Relaxed structures: Pm-3m FeCo(110) on Pnma SrH2(100)

5 cells of FeCo(110) on 2 of SrH2(100), with [1-10] along [010]; the film is strained by +3.1% and −4.2% in the plane and +0.6% along its normal. The learned potential PET-MAD placed the film on the substrate, for up to three pairs of terminations. DFT then relaxed up to 6 Å on each side of the interface, with the rest of the substrate held and the rest of the film rigid, and the same atoms of each slab alone.

The interface (30 Co, 30 Fe, 48 H and 24 Sr atoms), relaxed in r2SCAN+rVV10:
132
Lattice="3.8313 0 0 0 14.573 0 0 0 43.2" pbc="T T F"
H 2.877 4.98 6.745
H 2.877 12.266 6.745
H 2.879 0.625 7.019
H 2.879 7.912 7.019
Sr 0.965 6.364 7.615
Sr 0.965 13.65 7.615
Sr 2.877 2.851 7.966
Sr 2.877 10.138 7.966
H 0.959 4.083 8.557
H 0.959 11.369 8.557
H 0.962 1.266 9.203
H 0.962 8.553 9.203
H 2.877 5.961 9.587
H 2.877 13.247 9.587
H 2.876 3.109 10.372
H 2.876 10.395 10.372
Sr 0.961 4.469 10.942
Sr 0.961 11.755 10.942
Sr 2.876 0.79 11.034
Sr 2.876 8.076 11.034
H 0.96 6.769 11.679
H 0.96 14.055 11.679
H 0.958 2.345 12.406
H 0.958 9.632 12.406
H 2.874 4.941 12.743
H 2.874 12.228 12.743
H 2.874 0.518 13.495
H 2.874 7.805 13.495
Sr 0.958 6.467 14.088
Sr 0.958 13.753 14.088
Sr 2.874 2.823 14.221
Sr 2.874 10.11 14.221
H 0.958 4.161 14.813
H 0.958 11.448 14.813
H 0.958 1.298 15.565
H 0.958 8.585 15.565
H 2.874 5.988 15.903
H 2.874 13.275 15.903
H 2.874 3.125 16.655
H 2.874 10.412 16.655
Sr 0.958 4.463 17.247
Sr 0.958 11.75 17.247
Sr 2.874 0.82 17.38
Sr 2.874 8.107 17.38
H 0.958 6.769 17.973
H 0.958 14.055 17.973
H 0.958 2.345 18.725
H 0.958 9.632 18.725
H 2.874 4.941 19.062
H 2.874 12.228 19.062
H 2.86 0.523 19.84
H 2.88 7.794 19.791
Sr 0.965 6.481 20.4
Sr 0.942 13.747 20.407
Sr 2.866 2.85 20.528
Sr 2.874 10.093 20.516
H 0.95 4.169 21.105
H 0.956 11.464 21.1
H 0.977 8.583 21.834
H 0.919 1.243 21.961
H 2.885 5.985 22.254
H 2.845 13.305 22.345
H 2.835 3.154 22.924
H 2.885 10.445 22.869
Sr 0.923 4.512 23.562
Sr 0.963 11.656 23.565
Sr 2.82 0.878 23.703
Sr 2.918 8.158 23.715
H 1.016 6.736 24.496
H 1.013 9.487 24.6
H 0.456 2.253 25.335
H 0.433 13.972 25.3
Fe 1.061 6.647 26.244
Fe 1.075 0.817 26.33
Fe 1.06 9.558 26.29
Co 3.006 2.294 26.518
Fe 1.083 3.696 26.503
Co 2.98 5.153 26.537
Co 2.979 11.058 26.546
Fe 1.082 12.519 26.496
Co 3.004 13.916 26.496
Co 2.979 8.106 26.625
Fe 2.983 0.817 28.425
Co 1.07 5.193 28.448
Fe 2.984 6.635 28.423
Fe 2.984 9.574 28.431
Co 1.078 2.269 28.474
Fe 2.985 3.737 28.456
Co 1.067 8.104 28.452
Co 1.069 11.02 28.454
Fe 2.985 12.475 28.451
Co 1.077 13.941 28.469
Fe 1.069 0.818 30.445
Fe 1.068 3.735 30.443
Fe 1.069 6.653 30.427
Fe 1.069 9.557 30.428
Fe 1.068 12.478 30.443
Co 2.988 13.935 30.45
Co 2.988 2.276 30.45
Co 2.985 5.195 30.454
Co 2.985 8.104 30.451
Co 2.985 11.017 30.455
Fe 2.986 0.819 32.438
Co 1.07 2.276 32.438
Fe 2.986 3.733 32.438
Co 1.07 5.191 32.438
Fe 2.986 6.648 32.438
Co 1.07 8.105 32.438
Fe 2.986 9.563 32.438
Co 1.07 11.02 32.438
Fe 2.986 12.477 32.438
Co 1.07 13.935 32.438
Fe 1.07 0.819 34.45
Co 2.986 2.276 34.45
Fe 1.07 3.733 34.45
Co 2.986 5.191 34.45
Fe 1.07 6.648 34.45
Co 2.986 8.105 34.45
Fe 1.07 9.563 34.45
Co 2.986 11.02 34.45
Fe 1.07 12.477 34.45
Co 2.986 13.935 34.45
Fe 2.986 0.819 36.463
Co 1.07 2.276 36.463
Fe 2.986 3.733 36.463
Co 1.07 5.191 36.463
Fe 2.986 6.648 36.463
Co 1.07 8.105 36.463
Fe 2.986 9.563 36.463
Co 1.07 11.02 36.463
Fe 2.986 12.477 36.463
Co 1.07 13.935 36.463

The strained slab of Pm-3m FeCo(110) alone (30 Co and 30 Fe atoms), relaxed in r2SCAN+rVV10:
60
Lattice="3.8313 0 0 0 14.573 0 0 0 24" pbc="T T F"
Fe 1.049 0.828 6.984
Fe 1.049 3.742 6.984
Fe 1.049 6.657 6.984
Fe 1.049 9.571 6.984
Fe 1.049 12.486 6.984
Co 2.965 2.285 7.111
Co 2.965 5.199 7.111
Co 2.965 8.114 7.111
Co 2.965 11.029 7.111
Co 2.965 13.943 7.111
Fe 2.965 0.828 8.994
Co 1.049 2.285 9.023
Fe 2.965 3.742 8.994
Co 1.049 5.199 9.023
Fe 2.965 6.657 8.994
Co 1.049 8.114 9.023
Fe 2.965 9.571 8.994
Co 1.049 11.029 9.023
Fe 2.965 12.486 8.994
Co 1.049 13.943 9.023
Fe 1.049 0.828 11.008
Co 2.965 2.285 11.017
Fe 1.049 3.742 11.008
Co 2.965 5.199 11.017
Fe 1.049 6.657 11.008
Co 2.965 8.114 11.017
Fe 1.049 9.571 11.008
Co 2.965 11.029 11.017
Fe 1.049 12.486 11.008
Co 2.965 13.943 11.017
Fe 2.965 0.828 13.006
Co 1.049 2.285 13.006
Fe 2.965 3.742 13.006
Co 1.049 5.199 13.006
Fe 2.965 6.657 13.006
Co 1.049 8.114 13.006
Fe 2.965 9.571 13.006
Co 1.049 11.029 13.006
Fe 2.965 12.486 13.006
Co 1.049 13.943 13.006
Fe 1.049 0.828 15.018
Co 2.965 2.285 15.018
Fe 1.049 3.742 15.018
Co 2.965 5.199 15.018
Fe 1.049 6.657 15.018
Co 2.965 8.114 15.018
Fe 1.049 9.571 15.018
Co 2.965 11.029 15.018
Fe 1.049 12.486 15.018
Co 2.965 13.943 15.018
Fe 2.965 0.828 17.03
Co 1.049 2.285 17.03
Fe 2.965 3.742 17.03
Co 1.049 5.199 17.03
Fe 2.965 6.657 17.03
Co 1.049 8.114 17.03
Fe 2.965 9.571 17.03
Co 1.049 11.029 17.03
Fe 2.965 12.486 17.03
Co 1.049 13.943 17.03
